Relaxed point defects in In2S2Se (P61)

Each is one defect in a periodic cell, named by the atoms that it adds and removes. Nearby atoms may have rearranged, and its site needn't be the most stable one. Unless it was free, the lattice is the bulk crystal's, which may come from another functional.

One interstitial S atom (In36S37Se18, charge -2), relaxed in r2SCAN:
91
Lattice="10.6491 6.1483 0 0 12.2965 0 0 0 19.2018" pbc="T T T"
In 9.684 7.913 0.02
Se 1.38 10.071 0.075
Se 8.366 10.217 0.101
In 2.484 7.606 0.37
S 8.434 5.8 0.504
S 4.752 11.969 0.48
S 2.487 5.262 1.459
In 4.68 4.206 2.424
S 6.203 14.45 2.639
S 9.922 8.172 2.744
In 1.331 10.202 2.692
In 8.452 10.16 2.715
S 2.744 8.217 2.959
In 8.594 6.11 3.224
In 5.031 12.357 3.217
Se 2.373 12.518 3.246
Se 5.973 6.356 3.253
Se 9.662 12.396 3.315
In 1.645 6.017 3.722
S 6.213 10.205 3.724
S 9.756 16.263 3.72
S 2.913 3.883 4.254
In 6.063 6.256 5.885
S 8.52 6.522 5.931
In 9.57 12.399 5.942
In 2.455 12.451 5.882
S 4.913 12.706 5.931
S 1.367 6.484 6.26
In 6.03 10.538 6.445
Se 8.136 14.5 6.445
In 9.676 16.67 6.439
Se 4.598 8.32 6.51
Se 0.984 2.166 6.592
In 2.613 4.306 6.724
S 1.479 10.43 6.892
S 8.486 10.427 6.898
S 5.111 4.347 7.087
S 5.679 10.647 9.131
In 8.269 14.527 9.072
S 9.308 16.761 9.127
In 1.139 2.156 9.187
In 4.695 8.373 9.162
S 2.202 4.394 9.295
In 8.117 10.548 9.625
In 4.681 4.399 9.714
Se 9.248 8.146 9.656
In 1.097 10.446 9.675
Se 5.771 14.283 9.698
Se 2.251 8.128 9.87
S 9.457 12.611 10.017
S 5.987 6.484 10.076
S 2.363 12.563 10.102
S 4.367 4.141 12.347
In 9.249 8.274 12.27
S 0.72 10.284 12.333
S 7.844 10.306 12.285
In 5.793 14.415 12.319
In 2.236 8.324 12.716
Se 1.186 5.914 12.754
In 5.682 6.22 12.777
Se 4.668 12.13 12.82
In 2.011 12.332 12.825
In 9.236 12.336 12.778
Se 8.301 5.939 12.87
S 4.72 8.47 13.011
S 0.845 2.194 13.223
S 8.039 14.494 13.246
S 2.122 8.388 15.394
S 9.265 11.886 15.37
In 4.587 12.193 15.435
S 5.651 5.884 15.47
In 8.113 6.031 15.5
In 1.133 6.056 15.491
S 2.134 11.948 15.509
Se 2.664 3.847 15.712
In 4.546 8.109 15.755
In 1.031 1.833 15.994
Se 6.126 10.187 16.038
In 8.136 13.987 15.997
Se 9.552 16.239 16.076
S 5.687 14.135 16.402
S 9.216 7.98 16.494
S 1.022 6.191 18.029
In 2.486 4.133 18.343
S 4.728 7.846 18.499
S 1.443 1.841 18.631
In 5.837 10.033 18.653
S 8.492 13.866 18.702
In 9.503 16.12 18.696
Se 5.128 4.146 18.965
In 6.057 14.048 19.188

One interstitial S atom (In36S37Se18, charge -1, atomic moments summing to 0.7 μB), loosely relaxed in r2SCAN:
91
Lattice="10.6491 6.1483 0 0 12.2965 0 0 0 19.2018" pbc="T T T"
In 9.69 7.915 0.016
Se 1.398 10.094 0.045
In 6.081 14.03 0.001
Se 8.394 10.23 0.096
In 2.526 7.66 0.383
S 8.434 5.803 0.506
S 4.765 11.96 0.491
S 2.256 5.157 1.463
In 4.723 4.198 2.431
S 6.219 14.445 2.648
S 9.936 8.174 2.733
In 1.32 10.238 2.655
In 8.465 10.16 2.711
S 2.754 8.23 2.927
In 8.601 6.113 3.216
Se 5.967 6.371 3.233
In 5.051 12.334 3.217
Se 2.396 12.525 3.239
Se 9.576 12.454 3.322
In 1.538 6.162 3.72
S 6.225 10.181 3.722
S 9.769 16.265 3.716
S 2.835 3.994 4.1
In 6.052 6.272 5.872
S 8.509 6.533 5.913
In 2.483 12.438 5.874
S 4.936 12.698 5.922
In 9.515 12.422 5.956
S 1.326 6.533 6.252
Se 1.043 2.211 6.526
Se 4.584 8.324 6.505
In 6.04 10.528 6.451
Se 8.115 14.537 6.465
In 9.675 16.691 6.451
In 2.588 4.379 6.702
S 1.477 10.448 6.897
S 8.497 10.421 6.901
S 5.064 4.337 7.016
In 1.155 2.175 9.142
S 5.684 10.642 9.131
In 8.278 14.535 9.092
S 9.313 16.771 9.135
In 4.683 8.375 9.162
S 2.195 4.426 9.277
Se 9.269 8.149 9.634
In 8.121 10.546 9.632
In 4.67 4.396 9.7
In 1.097 10.454 9.696
Se 5.771 14.293 9.687
Se 2.243 8.132 9.882
S 9.456 12.61 10.033
S 5.976 6.478 10.061
S 2.358 12.58 10.096
S 4.362 4.133 12.342
In 9.264 8.256 12.25
S 7.858 10.289 12.303
In 5.8 14.416 12.31
S 0.723 10.289 12.355
In 2.213 8.318 12.736
Se 1.193 5.898 12.764
In 5.67 6.214 12.767
Se 4.691 12.127 12.822
In 2.038 12.332 12.815
In 9.242 12.314 12.798
Se 8.287 5.934 12.861
S 4.689 8.458 13.045
S 0.851 2.183 13.229
S 8.041 14.462 13.274
S 9.314 11.884 15.438
In 4.6 12.187 15.438
S 5.649 5.861 15.476
In 1.161 6.019 15.491
In 8.107 6.034 15.491
S 2.104 8.34 15.475
S 2.15 11.924 15.497
Se 2.66 3.825 15.713
In 4.549 8.082 15.766
In 1.01 1.791 15.964
In 8.149 13.995 16.002
Se 6.118 10.166 16.052
Se 9.555 16.247 16.07
S 5.698 14.123 16.437
S 9.209 7.982 16.494
S 1.102 6.134 18.166
In 2.543 4.011 18.327
S 4.767 7.823 18.54
S 1.453 1.769 18.606
In 5.863 10.027 18.668
S 8.514 13.88 18.712
In 9.51 16.138 18.687
Se 5.107 4.148 19.006

One interstitial Se atom (In36S36Se19, charge -2), relaxed in r2SCAN:
91
Lattice="10.6491 6.1483 0 0 12.2965 0 0 0 19.2018" pbc="T T T"
Se 4.843 4.075 0.088
Se 8.488 10.001 0.058
In 9.569 7.528 0.37
S 1.219 5.833 0.463
S 4.936 11.959 0.495
Se 9.356 17.353 1.48
In 1.113 10.411 2.362
S 2.598 8.355 2.597
In 4.969 4.051 2.707
In 8.447 10.196 2.666
S 6.418 14.34 2.724
S 9.895 8.221 2.958
In 1.486 6.221 3.184
In 5.081 12.28 3.211
Se 2.458 12.519 3.226
Se 9.476 12.52 3.223
Se 6.122 6.305 3.357
S 2.706 4.087 3.685
S 6.23 10.125 3.708
In 8.762 6.155 3.874
S 10.098 16.406 4.385
S 1.375 6.56 5.896
In 2.515 12.383 5.862
In 9.564 12.463 5.865
S 4.974 12.682 5.911
In 5.974 6.291 5.977
In 2.478 4.385 6.403
S 8.4 6.557 6.391
Se 4.542 8.397 6.442
In 6.129 10.538 6.436
Se 1.054 2.161 6.476
Se 8.116 14.486 6.578
In 9.708 16.671 6.821
S 4.932 4.27 6.869
S 8.584 10.441 6.872
S 1.586 10.526 7.159
In 1.147 2.23 9.129
S 2.127 4.505 9.091
In 4.7 8.393 9.068
S 5.77 10.614 9.117
In 8.248 14.427 9.169
S 9.308 16.671 9.358
In 4.565 4.384 9.581
Se 5.701 14.273 9.612
Se 2.213 8.131 9.71
In 8.207 10.426 9.66
In 1.156 10.559 9.754
Se 9.363 8.114 9.858
S 5.891 6.46 9.982
S 9.483 12.54 10.075
S 2.438 12.663 10.097
S 4.294 4.139 12.239
In 5.691 14.395 12.222
In 2.244 8.271 12.328
S 7.815 10.277 12.312
S 0.827 10.301 12.365
Se 8.278 5.919 12.706
In 5.672 6.177 12.737
In 9.335 8.33 12.714
Se 1.14 5.974 12.805
In 9.129 12.316 12.787
In 2.133 12.388 12.783
Se 4.745 12.071 12.86
S 1.165 2.337 13.025
S 4.502 8.344 13.223
S 7.938 14.464 13.169
S 5.703 5.715 15.328
In 1.039 6.023 15.42
In 8.228 6.024 15.417
S 9.207 8.373 15.375
S 9.234 11.916 15.462
S 2.1 12.034 15.467
In 4.562 12.179 15.491
Se 9.762 16.094 15.6
In 0.979 1.953 15.758
In 8.121 14.094 15.937
In 4.596 7.823 15.971
Se 2.57 4.02 16.052
Se 6 10.086 16.059
S 2.142 7.976 16.371
S 5.667 14.131 16.469
S 8.171 6.137 17.938
In 9.653 16.383 18.21
S 1.169 1.69 18.516
S 8.58 14.095 18.551
In 2.301 3.872 18.672
S 4.936 7.715 18.683
In 5.958 9.965 18.677
Se 1.613 10.353 18.89
In 2.498 7.933 19.154
In 6.184 14.076 19.199

One interstitial Se atom (In36S36Se19, charge -1, atomic moments summing to 0.7 μB), loosely relaxed in r2SCAN:
91
Lattice="10.6491 6.1483 0 0 12.2965 0 0 0 19.2018" pbc="T T T"
Se 8.506 10.077 0.026
In 6.182 14.092 0.002
Se 4.877 4.107 0.083
In 9.61 7.632 0.372
S 1.243 5.824 0.487
S 4.932 11.974 0.504
Se 9.16 17.262 1.511
In 1.164 10.37 2.387
S 2.649 8.325 2.627
In 8.436 10.265 2.626
In 4.977 4.053 2.699
S 6.425 14.345 2.727
S 9.871 8.243 2.904
In 1.509 6.199 3.201
In 5.074 12.289 3.2
Se 2.436 12.523 3.201
Se 9.502 12.554 3.218
Se 6.044 6.358 3.343
S 2.724 4.067 3.699
S 6.241 10.138 3.696
In 8.665 6.257 3.845
S 10.02 16.436 4.214
In 2.488 12.399 5.838
S 1.386 6.556 5.9
In 9.578 12.466 5.856
S 4.948 12.678 5.891
In 5.924 6.307 5.964
S 8.377 6.57 6.334
In 2.485 4.378 6.419
Se 4.527 8.421 6.442
In 6.125 10.549 6.436
Se 1.035 2.169 6.465
Se 8.13 14.516 6.525
In 9.655 16.697 6.771
S 4.943 4.277 6.872
S 8.58 10.462 6.861
S 1.499 10.505 7.05
In 1.132 2.223 9.129
S 2.129 4.492 9.092
In 4.715 8.395 9.072
S 5.771 10.623 9.109
In 8.24 14.444 9.142
S 9.289 16.696 9.303
In 4.565 4.392 9.603
Se 5.702 14.282 9.606
Se 2.217 8.131 9.672
In 8.205 10.434 9.672
In 1.128 10.54 9.714
Se 9.344 8.114 9.845
S 5.894 6.463 9.998
S 2.419 12.634 10.056
S 9.47 12.56 10.066
In 5.698 14.396 12.227
S 4.302 4.141 12.263
In 2.26 8.27 12.299
S 0.816 10.281 12.332
S 7.825 10.276 12.325
Se 8.301 5.89 12.72
In 9.317 8.31 12.719
Se 1.155 5.98 12.807
In 5.699 6.156 12.775
Se 4.739 12.074 12.847
In 9.148 12.318 12.786
In 2.121 12.364 12.762
S 1.139 2.308 13.038
S 7.942 14.458 13.189
S 4.504 8.309 13.254
S 5.756 5.727 15.413
In 1.052 6.024 15.427
In 8.258 6 15.445
S 9.199 8.324 15.469
S 9.25 11.898 15.461
S 2.101 12.005 15.47
In 4.561 12.184 15.478
Se 9.763 16.095 15.643
In 0.992 1.923 15.767
In 8.108 14.061 15.925
In 4.617 7.847 15.991
Se 2.567 4.003 16.063
Se 6.021 10.105 16.055
S 2.162 7.957 16.424
S 5.665 14.133 16.475
S 8.256 6.097 18.119
In 9.711 16.273 18.236
S 8.58 14.036 18.547
S 1.22 1.676 18.557
In 2.337 3.877 18.678
S 4.987 7.736 18.712
In 5.97 10.002 18.665
Se 1.6 10.331 18.961
In 2.551 7.9 19.185

One interstitial Se atom (In36S36Se19, charge -3, atomic moments summing to 0.6 μB), loosely relaxed in r2SCAN:
91
Lattice="10.6491 6.1483 0 0 12.2965 0 0 0 19.2018" pbc="T T T"
In 6.21 14.086 0.009
Se 4.856 4.078 0.085
Se 8.465 10.033 0.079
S 1.223 5.822 0.44
In 9.495 7.521 0.418
S 4.921 11.985 0.479
Se 9.281 17.342 1.49
In 1.066 10.357 2.348
S 2.627 8.316 2.604
In 5.017 4.08 2.705
In 8.458 10.182 2.694
S 6.447 14.349 2.724
S 9.925 8.251 3.041
In 1.504 6.196 3.172
In 5.08 12.303 3.208
Se 2.46 12.478 3.218
Se 9.493 12.513 3.227
Se 6.162 6.331 3.349
S 2.743 4.069 3.679
S 6.223 10.14 3.708
In 8.826 6.135 3.9
S 10.149 16.36 4.438
In 2.509 12.361 5.844
S 1.38 6.543 5.898
In 9.568 12.458 5.867
S 4.968 12.693 5.919
In 5.973 6.337 5.957
In 2.494 4.373 6.387
S 8.386 6.59 6.409
Se 4.504 8.423 6.436
In 6.117 10.546 6.423
Se 1.066 2.156 6.476
Se 8.103 14.46 6.574
In 9.686 16.69 6.846
S 4.947 4.301 6.861
S 8.574 10.427 6.869
S 1.596 10.534 7.191
In 1.16 2.221 9.124
S 2.124 4.5 9.086
In 4.677 8.398 9.057
S 5.762 10.611 9.118
In 8.238 14.412 9.156
S 9.289 16.652 9.394
In 4.564 4.39 9.561
In 8.204 10.418 9.633
Se 5.688 14.273 9.61
Se 2.199 8.126 9.718
In 1.148 10.565 9.758
Se 9.373 8.113 9.858
S 5.881 6.471 9.976
S 9.478 12.529 10.067
S 2.445 12.667 10.116
S 4.298 4.143 12.218
In 5.69 14.395 12.219
In 2.243 8.272 12.333
S 7.819 10.268 12.293
S 0.83 10.304 12.372
Se 8.267 5.908 12.687
In 5.664 6.188 12.729
In 9.341 8.319 12.704
Se 1.136 5.976 12.804
In 9.122 12.308 12.783
In 2.131 12.394 12.795
Se 4.742 12.078 12.875
S 1.167 2.341 13.029
S 4.504 8.362 13.209
S 7.941 14.463 13.157
S 5.684 5.718 15.303
S 9.188 8.364 15.346
In 1.042 6.021 15.424
In 8.23 5.991 15.396
S 9.235 11.908 15.454
S 2.096 12.048 15.471
In 4.559 12.192 15.51
Se 9.794 16.069 15.589
In 0.952 1.96 15.79
In 8.139 14.094 15.946
Se 2.569 4.013 16.043
In 4.602 7.826 15.977
Se 5.999 10.095 16.062
S 2.148 7.977 16.361
S 5.682 14.144 16.464
S 8.146 6.135 17.884
In 9.661 16.418 18.208
S 1.109 1.711 18.514
S 8.596 14.108 18.551
In 2.312 3.853 18.669
S 4.944 7.72 18.682
In 5.951 9.98 18.686
Se 1.628 10.345 18.874
In 2.507 7.93 19.171

One interstitial In atom (In37S36Se18, charge +3), loosely relaxed in r2SCAN:
91
Lattice="10.6491 6.1483 0 0 12.2965 0 0 0 19.2018" pbc="T T T"
Se 4.908 4.079 0.018
Se 8.447 10.339 0.007
S 8.26 5.869 0.387
S 1.229 5.842 0.536
S 4.9 12.072 0.538
In 8.448 14.367 2.447
In 1.42 10.237 2.483
In 4.896 4.113 2.617
S 2.849 8.248 2.615
S 9.88 8.17 2.645
In 8.312 10.069 2.579
In 8.52 6.146 3.09
In 1.641 6.175 3.218
Se 5.905 6.431 3.154
Se 2.341 12.532 3.206
In 4.972 12.25 3.297
Se 9.584 12.259 3.435
S 6.233 14.482 3.463
S 9.76 16.219 3.47
S 2.688 3.978 3.648
S 6.172 10.132 3.703
In 6.024 6.325 5.813
S 8.503 6.499 5.769
S 1.506 6.56 5.888
In 2.39 12.406 5.872
S 4.844 12.638 5.941
In 9.736 12.459 6.167
Se 1.016 2.238 6.401
In 2.599 4.36 6.413
Se 4.594 8.386 6.439
In 6.081 10.559 6.505
Se 8.206 14.519 6.467
In 9.525 16.781 6.733
S 5.054 4.33 6.834
S 1.328 10.44 6.871
S 8.557 10.441 6.869
In 1.158 2.259 9.034
S 2.154 4.521 9.054
In 4.696 8.396 9.069
S 5.689 10.657 9.137
In 8.194 14.512 9.128
S 9.176 16.792 9.28
Se 5.65 14.299 9.511
In 4.587 4.436 9.577
Se 9.299 8.13 9.616
Se 2.174 8.182 9.627
In 8.131 10.491 9.581
In 1.021 10.55 9.668
S 9.478 12.578 9.923
S 5.886 6.501 10.067
S 2.306 12.641 10.061
In 5.653 14.375 12.119
In 2.219 8.298 12.246
In 9.31 8.265 12.235
S 4.282 4.114 12.26
S 0.73 10.269 12.34
S 7.846 10.263 12.268
In 9.234 12.275 12.614
Se 4.683 12.062 12.734
Se 1.198 5.953 12.768
Se 8.245 5.964 12.812
In 5.599 6.176 12.771
In 2.031 12.345 12.779
S 8.024 14.493 12.885
S 0.884 2.206 13.269
S 4.45 8.343 13.26
In 4.589 12.111 15.334
In 1.025 6.06 15.379
In 8.103 6.092 15.41
S 9.203 12.015 15.422
In 8.085 14.187 15.378
S 5.673 5.758 15.482
S 2.15 11.932 15.485
In 4.55 7.93 15.941
In 1.012 1.8 15.958
Se 2.475 4.002 16.047
Se 6.072 10.124 16.023
Se 9.541 16.238 15.98
S 5.728 14.186 16.221
S 2.096 8.002 16.429
S 9.207 8.011 16.452
In 5.919 10.078 18.631
In 9.493 16.331 18.556
S 1.393 1.654 18.681
In 2.321 3.928 18.654
S 4.946 7.821 18.657
In 5.921 14.047 18.722
In 2.502 7.893 19.098
In 9.606 7.937 19.133
Se 1.373 10.307 19.09
S 8.432 14.123 19.199

One interstitial In atom (In37S36Se18, charge +1), loosely relaxed in r2SCAN:
91
Lattice="10.6491 6.1483 0 0 12.2965 0 0 0 19.2018" pbc="T T T"
Se 8.421 10.232 0.039
S 8.38 5.685 0.535
S 4.748 11.942 0.451
S 1.199 5.824 0.553
In 9.085 14.525 2.022
In 4.976 4.091 2.564
In 8.369 10.014 2.627
In 1.481 10.243 2.564
S 6.392 14.324 2.564
S 9.952 8.14 2.671
S 2.865 8.198 2.652
In 1.631 6.111 3.23
Se 6.042 6.355 3.213
In 5.083 12.257 3.181
Se 2.458 12.547 3.209
In 8.672 6.115 3.277
Se 9.615 12.172 3.451
S 2.81 3.978 3.697
S 6.194 10.096 3.698
S 10.033 16.401 3.905
S 5.019 12.756 5.833
In 6.08 6.348 5.862
S 1.525 6.587 5.904
S 8.537 6.599 5.924
In 2.555 12.499 5.853
In 9.738 12.46 6.092
Se 1.097 2.276 6.416
In 2.641 4.418 6.44
Se 4.616 8.413 6.424
In 6.115 10.6 6.439
Se 8.266 14.56 6.46
In 9.698 16.805 6.623
S 5.086 4.365 6.892
S 8.571 10.476 6.916
S 1.515 10.586 6.985
In 1.153 2.325 9.051
S 2.165 4.579 9.077
In 4.677 8.446 9.052
S 5.668 10.712 9.079
In 8.236 14.584 9.102
S 9.244 16.846 9.202
In 4.596 4.464 9.617
Se 2.165 8.235 9.641
Se 9.291 8.197 9.621
In 8.103 10.563 9.599
Se 5.707 14.353 9.586
In 1.062 10.635 9.683
S 9.426 12.648 10.022
S 5.854 6.561 10.09
S 2.299 12.747 10.137
In 9.236 8.299 12.24
S 7.766 10.289 12.248
In 5.654 14.406 12.211
S 4.241 4.138 12.268
In 2.163 8.318 12.264
S 0.694 10.309 12.318
In 9.128 12.327 12.718
Se 1.125 5.992 12.777
Se 8.19 5.99 12.8
In 5.548 6.198 12.801
Se 4.609 12.102 12.781
In 1.97 12.391 12.83
S 7.929 14.497 13.138
S 0.784 2.23 13.324
S 4.386 8.351 13.292
In 0.963 6.019 15.394
In 8.083 6.005 15.419
S 9.16 11.903 15.368
In 4.5 12.125 15.399
S 5.631 5.741 15.472
S 2.052 11.903 15.488
In 7.975 14.074 15.764
Se 9.55 16.22 15.935
In 0.924 1.764 16.017
Se 2.4 3.958 16.047
In 4.498 7.899 15.981
Se 5.999 10.097 16.004
S 5.5 14.177 16.29
S 2.046 7.946 16.473
S 9.119 7.942 16.512
S 8.333 13.855 18.39
In 5.903 10.038 18.611
In 9.482 16.111 18.551
S 1.354 1.63 18.696
In 2.284 3.91 18.659
S 4.937 7.767 18.66
In 5.898 14.024 18.927
Se 1.374 10.267 19.145
Se 4.842 4.129 19.156
In 9.558 7.818 19.186
In 2.506 7.873 19.168

One interstitial In atom (In37S36Se18, charge +2, atomic moments summing to 0.6 μB), relaxed in r2SCAN:
91
Lattice="10.6491 6.1483 0 0 12.2965 0 0 0 19.2018" pbc="T T T"
Se 4.884 4.093 0.019
Se 8.446 10.292 0.02
S 1.22 5.844 0.533
S 8.309 5.785 0.464
S 4.85 12.073 0.489
In 8.643 14.497 2.158
In 4.939 4.077 2.634
S 2.851 8.233 2.649
In 8.342 10.062 2.606
In 1.426 10.239 2.565
S 9.913 8.17 2.668
In 8.596 6.144 3.205
In 1.621 6.157 3.227
Se 5.97 6.391 3.181
Se 2.409 12.538 3.204
In 5.04 12.29 3.258
S 6.347 14.447 3.276
Se 9.582 12.262 3.391
S 2.721 3.984 3.662
S 6.17 10.128 3.681
S 9.882 16.326 3.733
In 6.027 6.319 5.833
S 8.493 6.548 5.867
S 1.483 6.557 5.895
In 2.452 12.424 5.859
S 4.901 12.674 5.929
In 9.698 12.451 6.078
Se 1.039 2.235 6.402
In 2.596 4.373 6.417
Se 4.581 8.385 6.427
In 6.077 10.559 6.467
Se 8.202 14.521 6.472
In 9.587 16.765 6.643
S 5.047 4.327 6.854
S 8.547 10.444 6.869
S 1.396 10.478 6.909
In 1.154 2.268 9.031
S 2.155 4.525 9.066
In 4.681 8.402 9.054
S 5.684 10.658 9.114
In 8.221 14.53 9.113
S 9.201 16.804 9.227
Se 5.681 14.308 9.546
In 4.588 4.428 9.587
Se 9.292 8.145 9.609
Se 2.165 8.187 9.634
In 8.123 10.511 9.578
In 1.027 10.567 9.656
S 9.457 12.592 9.972
S 5.862 6.511 10.072
S 2.298 12.664 10.079
In 9.286 8.274 12.225
In 5.666 14.385 12.157
S 4.267 4.115 12.27
In 2.192 8.302 12.252
S 0.713 10.281 12.327
S 7.818 10.265 12.266
Se 4.657 12.064 12.719
In 9.189 12.288 12.662
Se 1.167 5.965 12.785
Se 8.215 5.975 12.797
In 5.569 6.184 12.779
In 2.009 12.357 12.786
S 7.999 14.491 12.987
S 0.847 2.208 13.285
S 4.418 8.345 13.279
In 4.569 12.102 15.319
In 1.01 6.056 15.399
In 8.101 6.079 15.4
S 9.195 11.972 15.424
S 5.666 5.768 15.484
S 2.128 11.924 15.478
In 8.068 14.151 15.537
Se 9.556 16.25 15.94
In 0.989 1.787 15.983
In 4.537 7.932 15.971
Se 6.062 10.124 16.018
Se 2.453 3.99 16.052
S 5.625 14.22 16.138
S 2.082 7.995 16.455
S 9.186 7.986 16.482
In 9.452 16.239 18.53
In 5.919 10.096 18.633
S 1.379 1.65 18.687
In 2.308 3.927 18.664
S 4.941 7.834 18.668
S 8.352 13.974 18.745
In 5.854 14.056 18.651
In 2.503 7.903 19.148
In 9.587 7.881 19.172
Se 1.322 10.277 19.158

S in place of one In atom (In35S37Se18, charge +3), relaxed in r2SCAN:
90
Lattice="10.6491 6.1483 0 0 12.2965 0 0 0 19.2018" pbc="T T T"
Se 4.75 4.13 0.013
Se 8.344 10.148 0.18
S 4.705 11.99 0.441
S 1.106 5.827 0.539
S 8.54 5.678 0.674
In 1.636 10.016 2.539
In 4.661 3.915 2.602
S 3.108 8.081 2.617
S 8.272 10.581 2.61
S 6.285 14.351 2.652
In 8.324 5.147 3.149
Se 5.926 6.145 3.124
In 5 12.243 3.073
Se 9.587 13.431 3.142
In 1.565 6.208 3.178
Se 2.284 12.402 3.222
S 6.399 10.066 3.322
S 9.599 9.422 3.384
S 2.5 3.93 3.672
S 10.058 15.554 3.682
S 8.71 6.234 5.433
In 6.139 6.258 5.746
S 4.987 12.59 5.706
S 1.421 6.566 5.797
In 2.504 12.394 5.86
In 9.616 12.609 5.852
Se 1.091 2.182 6.446
In 2.564 4.402 6.395
Se 4.812 8.399 6.363
Se 8.131 14.621 6.515
In 6.164 10.642 6.655
S 5.037 4.366 6.838
S 8.615 10.594 6.822
In 9.72 16.689 6.777
S 1.526 10.415 6.921
S 2.172 4.541 9.033
In 4.753 8.388 9.034
In 1.187 2.274 9.076
S 5.723 10.686 9.169
In 8.23 14.591 9.17
S 9.287 16.866 9.257
In 4.594 4.433 9.616
Se 2.244 8.182 9.631
Se 9.3 8.231 9.602
Se 5.716 14.329 9.634
In 1.126 10.569 9.726
In 8.188 10.617 9.677
S 5.923 6.496 10.044
S 2.348 12.689 10.132
S 9.471 12.704 10.092
In 9.274 8.295 12.239
S 4.244 4.15 12.273
In 2.235 8.256 12.272
S 0.766 10.253 12.337
S 7.832 10.306 12.297
In 5.695 14.444 12.273
Se 1.154 5.952 12.793
Se 8.25 5.973 12.795
In 5.604 6.174 12.776
Se 4.681 12.122 12.84
In 9.158 12.361 12.816
In 2.044 12.334 12.854
S 0.834 2.172 13.319
S 4.474 8.344 13.265
S 7.947 14.502 13.266
In 8.085 5.948 15.402
In 1.025 5.981 15.403
S 5.649 5.708 15.465
S 9.221 11.903 15.488
In 4.573 12.177 15.455
S 2.119 11.897 15.553
In 4.571 7.902 15.936
In 8.078 14.059 15.948
In 0.965 1.745 15.977
Se 9.61 16.237 16.024
Se 2.43 3.91 16.111
Se 6.052 10.12 16.064
S 2.114 7.922 16.442
S 5.627 14.166 16.444
S 9.115 7.963 16.459
S 4.996 7.711 18.635
In 9.586 16.066 18.615
In 2.209 3.878 18.716
In 5.794 10.029 18.652
S 8.444 13.897 18.683
S 1.278 1.601 18.837
In 9.49 7.819 18.961
In 2.551 7.756 19.074
In 5.99 14.091 19.091
Se 1.452 10.167 19.164

S in place of one In atom (In35S37Se18, charge +1), loosely relaxed in r2SCAN:
90
Lattice="10.6491 6.1483 0 0 12.2965 0 0 0 19.2018" pbc="T T T"
Se 4.865 4.186 0
Se 1.351 10.253 0.02
In 9.677 7.689 0.153
Se 8.498 10.281 0.21
S 8.238 5.639 0.407
S 4.744 12.009 0.414
S 1.179 5.825 0.452
S 8.498 10.411 2.544
In 4.816 4.074 2.617
S 9.93 7.861 2.644
In 1.349 10.115 2.634
S 6.313 14.394 2.643
S 2.842 8.146 2.682
In 5.036 12.32 3.048
In 8.606 5.887 3.117
In 1.434 6.129 3.126
Se 9.32 12.669 3.058
Se 5.978 6.308 3.213
Se 2.402 12.438 3.178
S 6.66 10.229 3.289
S 2.595 3.975 3.645
S 9.798 16.014 3.666
S 5.004 12.556 5.721
In 6.143 6.263 5.827
S 8.591 6.447 5.815
S 1.276 6.532 5.773
In 2.503 12.4 5.795
In 9.474 12.436 5.768
Se 1.092 2.192 6.422
In 2.519 4.425 6.37
Se 4.714 8.39 6.405
Se 8.083 14.509 6.437
In 9.689 16.615 6.415
In 6.081 10.6 6.724
S 4.966 4.381 6.871
S 1.498 10.448 6.877
S 8.532 10.452 6.852
In 1.187 2.27 9.044
S 2.143 4.547 9.063
In 4.718 8.368 9.057
In 8.254 14.551 9.074
S 9.278 16.794 9.08
S 5.706 10.661 9.244
In 4.577 4.439 9.612
Se 2.21 8.193 9.639
Se 9.311 8.188 9.644
In 1.058 10.58 9.63
Se 5.728 14.347 9.629
In 8.187 10.564 9.684
S 5.896 6.501 10.099
S 2.319 12.674 10.112
S 9.444 12.663 10.079
S 4.272 4.148 12.3
In 2.21 8.309 12.275
In 9.292 8.293 12.277
S 0.729 10.286 12.304
S 7.841 10.295 12.332
In 5.718 14.436 12.259
Se 1.15 5.997 12.821
In 5.589 6.195 12.844
Se 4.674 12.125 12.84
In 9.158 12.356 12.817
Se 8.229 6.013 12.901
In 2.027 12.344 12.852
S 4.434 8.359 13.315
S 7.958 14.497 13.26
S 0.839 2.184 13.358
In 1.049 6.035 15.446
S 5.669 5.762 15.538
In 8.117 6.042 15.543
S 2.131 11.903 15.52
S 9.244 11.92 15.494
In 4.585 12.172 15.465
Se 2.474 3.951 16.035
In 4.567 7.932 16.03
In 8.073 14.07 15.958
Se 9.591 16.237 16.006
In 0.984 1.761 16.07
Se 6.093 10.121 16.081
S 5.622 14.173 16.439
S 2.115 7.987 16.494
S 9.181 7.974 16.667
In 2.353 3.907 18.649
In 9.496 16.103 18.619
S 1.451 1.62 18.708
S 4.979 7.815 18.727
In 5.923 10.083 18.693
S 8.468 13.866 18.658
In 6.043 14.116 19.137
In 2.526 7.886 19.193
